Relaxed structures: Pnma BiCuS2(001) on P-3m1 AgScSe2(10-12)

3 cells of BiCuS2(001) on 2 of AgScSe2(10-12), with [010] along [1-210]; the film is strained by +1.6% and −0.2% in the plane and −0.4% along its normal. The learned potential PET-MAD placed the film on the substrate, for up to three pairs of terminations. DFT then relaxed up to 6 Å on each side of the interface, with the rest of the substrate held and the rest of the film rigid, and the same atoms of each slab alone.

The interface (20 Ag, 24 Bi, 24 Cu, 48 S, 20 Sc and 40 Se atoms), relaxed in r2SCAN+rVV10:
176
Lattice="3.8851 0 0 0 18.8386 0 0 0 64" pbc="T T F"
Se 1.942 3.783 6.71
Se 1.942 13.202 6.71
Se 1.943 0.106 7.066
Se 1.943 9.526 7.066
Sc 3.883 1.993 7.17
Sc 3.883 11.412 7.17
Ag 1.937 6.944 7.396
Ag 1.937 16.364 7.396
Se 3.883 6.162 9.09
Se 3.883 15.582 9.09
Ag 3.879 9.019 9.208
Ag 3.879 18.438 9.208
Sc 1.941 4.293 9.324
Sc 1.941 13.712 9.324
Se 0.001 2.423 9.733
Se 0.001 11.842 9.733
Se 1.942 8.6 11.413
Se 1.942 18.019 11.413
Ag 1.942 2.013 11.726
Sc 0 6.723 11.726
Ag 1.942 11.432 11.726
Sc 0 16.142 11.726
Se 1.942 4.845 12.04
Se 1.942 14.265 12.04
Se 0 1.584 13.767
Se 0 11.004 13.767
Ag 0 4.417 14.081
Sc 1.942 9.126 14.081
Ag 0 13.836 14.081
Sc 1.942 18.546 14.081
Se 0 7.249 14.394
Se 0 16.668 14.394
Se 1.942 3.988 16.121
Se 1.942 13.407 16.121
Sc 0 2.111 16.435
Ag 1.942 6.82 16.435
Sc 0 11.53 16.435
Ag 1.942 16.24 16.435
Se 1.942 0.233 16.749
Se 1.942 9.653 16.749
Se 0 6.391 18.476
Se 0 15.811 18.476
Sc 1.942 4.514 18.789
Ag 0 9.224 18.789
Sc 1.942 13.934 18.789
Ag 0 18.643 18.789
Se 0 2.637 19.103
Se 0 12.056 19.103
Se 1.942 8.795 20.83
Se 1.942 18.215 20.83
Ag 1.942 2.208 21.144
Sc 0 6.918 21.144
Ag 1.942 11.628 21.144
Sc 0 16.337 21.144
Se 1.942 5.041 21.457
Se 1.942 14.46 21.457
Se 0 1.78 23.184
Se 0 11.199 23.184
Ag 0 4.612 23.498
Sc 1.942 9.322 23.498
Ag 0 14.031 23.498
Sc 1.942 18.741 23.498
Se 3.881 7.45 23.764
Se 3.854 16.866 23.823
Se 1.966 4.155 25.5
Se 1.966 13.626 25.565
Ag 1.894 7.021 25.729
Sc 0.006 11.664 25.793
Sc 0.04 2.291 25.919
Ag 1.497 16.359 26
Se 1.942 9.847 26.123
Se 1.974 0.427 26.21
Se 3.809 6.828 27.701
Sc 1.897 4.98 28.053
Sc 1.962 13.785 28.219
Ag 3.757 9.319 28.432
Se 0.004 11.995 28.417
Se 0.132 15.772 28.356
Ag 2.093 17.816 28.444
Se 0.01 3.152 28.497
S 1.548 0.401 30.491
Cu 1.367 2.671 30.518
S 1.62 6.374 30.467
Cu 1.281 15.669 30.541
Cu 1.55 8.621 30.708
S 1.683 13.4 30.914
S 3.495 9.585 31.329
S 3.242 16.198 31.739
S 3.295 3.369 31.772
Bi 3.526 5.881 32.23
Bi 3.615 12.116 32.202
Bi 3.453 18.688 32.25
Bi 1.54 2.644 34.019
Bi 1.517 8.862 33.998
Bi 1.547 15.257 33.989
S 1.548 11.386 34.517
S 1.507 17.775 34.544
S 1.52 5.171 34.563
Cu 3.454 5.919 35.565
Cu 3.454 12.199 35.565
Cu 3.454 18.478 35.565
S 3.451 1.926 35.691
S 3.451 8.206 35.691
S 3.451 14.485 35.691
S 3.453 5.069 37.691
S 3.453 11.348 37.691
S 3.453 17.628 37.691
Cu 3.452 2.779 37.812
Cu 3.452 9.059 37.812
Cu 3.452 15.338 37.812
S 1.509 2.033 38.862
S 1.509 8.313 38.862
S 1.509 14.592 38.862
Bi 1.514 5.77 39.388
Bi 1.514 12.05 39.388
Bi 1.514 18.329 39.388
Bi 3.458 2.847 41.166
Bi 3.458 9.126 41.166
Bi 3.458 15.406 41.166
S 3.453 0.305 41.688
S 3.453 6.585 41.688
S 3.453 12.864 41.688
Cu 1.51 5.834 42.736
Cu 1.51 12.113 42.736
Cu 1.51 18.393 42.736
S 1.513 3.547 42.861
S 1.513 9.827 42.861
S 1.513 16.107 42.861
S 1.512 0.408 44.857
S 1.512 6.687 44.857
S 1.512 12.967 44.857
Cu 1.512 2.696 44.984
Cu 1.512 8.975 44.984
Cu 1.512 15.255 44.984
S 3.455 3.442 46.031
S 3.455 9.722 46.031
S 3.455 16.001 46.031
Bi 3.451 5.985 46.551
Bi 3.451 12.264 46.551
Bi 3.451 18.544 46.551
Bi 1.507 2.626 48.325
Bi 1.507 8.905 48.325
Bi 1.507 15.185 48.325
S 1.512 5.168 48.851
S 1.512 11.447 48.851
S 1.512 17.727 48.851
Cu 3.454 5.919 49.897
Cu 3.454 12.199 49.897
Cu 3.454 18.478 49.897
S 3.451 1.926 50.023
S 3.451 8.206 50.023
S 3.451 14.485 50.023
S 3.453 5.069 52.023
S 3.453 11.348 52.023
S 3.453 17.628 52.023
Cu 3.452 2.779 52.144
Cu 3.452 9.059 52.144
Cu 3.452 15.338 52.144
S 1.51 2.077 53.191
S 1.51 8.356 53.191
S 1.51 14.636 53.191
Bi 1.509 5.835 53.666
Bi 1.509 12.114 53.666
Bi 1.509 18.394 53.666
Bi 3.458 2.868 55.639
Bi 3.458 9.147 55.639
Bi 3.458 15.427 55.639
S 3.457 0.344 56.182
S 3.457 6.623 56.182
S 3.457 12.903 56.182
Cu 1.515 5.607 56.62
Cu 1.515 11.887 56.62
Cu 1.515 18.166 56.62
S 1.514 3.501 57.319
S 1.514 9.781 57.319
S 1.514 16.06 57.319

The strained slab of Pnma BiCuS2(001) alone (24 Bi, 24 Cu and 48 S atoms), relaxed in r2SCAN+rVV10:
96
Lattice="3.8851 0 0 0 18.8386 0 0 0 40.32" pbc="T T F"
S 1.51 0.36 6.709
S 1.51 6.639 6.709
S 1.51 12.919 6.71
Cu 1.511 2.48 7.37
Cu 1.51 8.759 7.37
Cu 1.511 15.039 7.37
S 3.453 3.476 7.824
S 3.453 9.756 7.825
S 3.453 16.035 7.825
Bi 3.452 6.005 8.386
Bi 3.452 12.284 8.387
Bi 3.452 18.564 8.386
Bi 1.508 2.676 10.339
Bi 1.508 8.956 10.34
Bi 1.508 15.235 10.339
S 1.51 5.197 10.802
S 1.51 11.477 10.802
S 1.51 17.756 10.802
Cu 3.454 5.909 11.867
Cu 3.454 12.189 11.867
Cu 3.454 18.468 11.867
S 3.451 1.917 11.992
S 3.451 8.196 11.992
S 3.451 14.476 11.992
S 3.453 5.059 13.992
S 3.453 11.338 13.992
S 3.453 17.618 13.992
Cu 3.452 2.77 14.114
Cu 3.452 9.049 14.114
Cu 3.452 15.329 14.114
S 1.509 2.023 15.163
S 1.509 8.303 15.163
S 1.509 14.582 15.163
Bi 1.514 5.761 15.69
Bi 1.514 12.04 15.69
Bi 1.514 18.32 15.69
Bi 3.457 2.837 17.468
Bi 3.457 9.117 17.468
Bi 3.457 15.396 17.468
S 3.452 0.295 17.99
S 3.452 6.575 17.99
S 3.452 12.854 17.99
Cu 1.51 5.824 19.038
Cu 1.51 12.104 19.038
Cu 1.51 18.383 19.038
S 1.513 3.538 19.163
S 1.513 9.817 19.163
S 1.513 16.097 19.163
S 1.511 0.398 21.159
S 1.511 6.678 21.159
S 1.511 12.957 21.159
Cu 1.512 2.686 21.286
Cu 1.512 8.966 21.286
Cu 1.512 15.245 21.286
S 3.455 3.433 22.333
S 3.455 9.712 22.333
S 3.455 15.992 22.333
Bi 3.451 5.975 22.853
Bi 3.451 12.255 22.853
Bi 3.451 18.534 22.853
Bi 1.507 2.616 24.627
Bi 1.507 8.896 24.627
Bi 1.507 15.175 24.627
S 1.511 5.158 25.153
S 1.511 11.438 25.153
S 1.511 17.717 25.153
Cu 3.454 5.909 26.199
Cu 3.454 12.189 26.199
Cu 3.454 18.468 26.199
S 3.451 1.917 26.324
S 3.451 8.196 26.324
S 3.451 14.476 26.324
S 3.453 5.059 28.324
S 3.453 11.338 28.324
S 3.453 17.618 28.324
Cu 3.452 2.77 28.446
Cu 3.452 9.049 28.446
Cu 3.452 15.329 28.446
S 1.509 2.067 29.493
S 1.509 8.346 29.493
S 1.509 14.626 29.493
Bi 1.509 5.825 29.968
Bi 1.509 12.105 29.968
Bi 1.509 18.384 29.968
Bi 3.458 2.858 31.94
Bi 3.458 9.138 31.94
Bi 3.458 15.417 31.94
S 3.456 0.334 32.484
S 3.456 6.613 32.484
S 3.456 12.893 32.484
Cu 1.515 5.597 32.922
Cu 1.515 11.877 32.922
Cu 1.515 18.156 32.922
S 1.514 3.492 33.62
S 1.514 9.771 33.62
S 1.514 16.051 33.62
